SrCaPd2CuGe3 (P1)

This crystal was derived from Ca2Pd2CuGe3 (Amm2; itself a constructed crystal) by replacing 50% of the Ca by Sr in an ordered pattern.

Method
We optimised the atoms and lattice with plane-wave r2SCAN in our DFT code. For comparison we relaxed it with the hybrid HSE06 (our DFT code) and PBEsol (our DFT code).

Computing times, on virtual CPUs of a shared AMD EPYC server
Method | k-points | One run
r2SCAN (our DFT code) | 6×6×4 | 4.9 min on 2 CPUs
r2SCAN (VASP) | 6×6×4 | not given
PBEsol (our DFT code) | 6×6×4 | 2.9 min on 2 CPUs
r2SCAN+D3(BJ) (our DFT code) | 6×6×4 | 3.6 min on 2 CPUs
HSE06 (our DFT code) | 6×6×4 | 2.2 min on 16 CPUs
One run is the wall time to compute the 16-atom cell from scratch, at fixed geometry with those k-points, plus any analysis of its bands, orbitals and charges, which differs between methods.

HSE06 tends to make a metal's bands too wide and its moments too large, so a GGA is often nearer to measurement. The density of states is a broadened average over interpolated bands, and can be 20% or more from the value at the Fermi level itself. The k-mesh alone can make changes of about 3% in the density of states, so its trend here is hardly resolved.

Properties
Method | Formation energy (eV/atom) | Volume per atom (Å³) | Density of states within 0.4 eV of E_F (states/eV per atom)
r2SCAN | −0.633 | 20.15 | 0.51
HSE06 | −0.650 | 20.51 | 0.40
PBEsol | −0.624 | 19.64 | 0.56

It has no band gap in r2SCAN, and the states at the Fermi level are mainly Ge p and Pd d. It has none in HSE06 either.

Stability
At 0 K, PBEsol finds no imaginary vibration at the zone centre. Its r2SCAN energy of mixing from Ca2Pd2CuGe3 and Sr2Pd2CuGe3 in the Amm2 structure is +6 meV/atom.

Structure
The crystal is triclinic (P1). Its primitive cell in POSCAR format:
SrCaPd2CuGe3
1.0
4.2834 4.3808 -0.005
-4.2874 4.3848 0.0057
-0.0101 -2.1907 8.5821
Sr Ca Cu Ge Pd
2 2 2 6 4
Direct
0.9997 0.0014 0.0017
0.6476 0.1471 0.5904
0.5006 0.5023 0.0057
0.1479 0.6462 0.5872
0.1872 0.1853 0.7303
0.679 0.6798 0.7338
0.1113 0.1124 0.4493
0.6139 0.6123 0.455
0.5376 0.0376 0.1508
0.0361 0.5374 0.1443
0.9712 0.469 0.8535
0.4588 0.9588 0.8572
0.8252 0.8199 0.3007
0.3239 0.329 0.2998
0.824 0.3288 0.2963
0.3247 0.8212 0.2985